Relaxed crystal structures

Re2N (P63/mmc), relaxed in PBEsol:
{"group": "P6_3/mmc", "cell": {"a": 2.827, "c": 9.785}, "sites": [["Re", "4f", "1/3", "2/3", 0.606], ["N", "2c", "1/3", "2/3", 0.25]]}
